Relaxed structures: HfTi4Te10

In HfTi4Te10, every Te atom was replaced by S or Se. Each began in the structure of HfTi4Te10, and the atoms and the lattice relaxed within its symmetry.

HfTi4Te10 (P-3m1), relaxed in rev-vdW-DF2 (Quantum ESPRESSO):
{"group": "P-3m1", "cell": {"a": 3.798, "c": 32.696}, "sites": [["Hf", "1a", 0, 0, 0], ["Te", "2d", "1/3", "2/3", 0.0563], ["Te", "2d", "1/3", "2/3", 0.2554], ["Te", "2d", "1/3", "2/3", 0.4532], ["Te", "2d", "1/3", "2/3", 0.6508], ["Te", "2d", "1/3", "2/3", 0.8486], ["Ti", "2c", 0, 0, 0.2034], ["Ti", "2c", 0, 0, 0.4012]]}

HfTi4S10 (P-3m1), relaxed in rev-vdW-DF2 (Quantum ESPRESSO):
{"group": "P-3m1", "cell": {"a": 3.444, "c": 28.472}, "sites": [["Hf", "1a", 0, 0, 0], ["S", "2d", "1/3", "2/3", 0.0537], ["S", "2d", "1/3", "2/3", 0.2528], ["S", "2d", "1/3", "2/3", 0.4505], ["S", "2d", "1/3", "2/3", 0.6481], ["S", "2d", "1/3", "2/3", 0.8458], ["Ti", "2c", 0, 0, 0.2035], ["Ti", "2c", 0, 0, 0.4012]]}

HfTi4Se10 (P-3m1), relaxed in r2SCAN+D3(BJ) (VASP):
{"group": "P-3m1", "cell": {"a": 3.585, "c": 30.27}, "sites": [["Hf", "1a", 0, 0, 0], ["Se", "2d", "1/3", "2/3", 0.0536], ["Se", "2d", "1/3", "2/3", 0.2528], ["Se", "2d", "1/3", "2/3", 0.4507], ["Se", "2d", "1/3", "2/3", 0.6486], ["Se", "2d", "1/3", "2/3", 0.8465], ["Ti", "2c", 0, 0, 0.2032], ["Ti", "2c", 0, 0, 0.4011]]}

HfTi4Se10 (P-3m1), relaxed in rev-vdW-DF2 (Quantum ESPRESSO):
{"group": "P-3m1", "cell": {"a": 3.569, "c": 30.176}, "sites": [["Hf", "1a", 0, 0, 0], ["Se", "2d", "1/3", "2/3", 0.0548], ["Se", "2d", "1/3", "2/3", 0.254], ["Se", "2d", "1/3", "2/3", 0.4518], ["Se", "2d", "1/3", "2/3", 0.6494], ["Se", "2d", "1/3", "2/3", 0.8472], ["Ti", "2c", 0, 0, 0.2034], ["Ti", "2c", 0, 0, 0.4012]]}
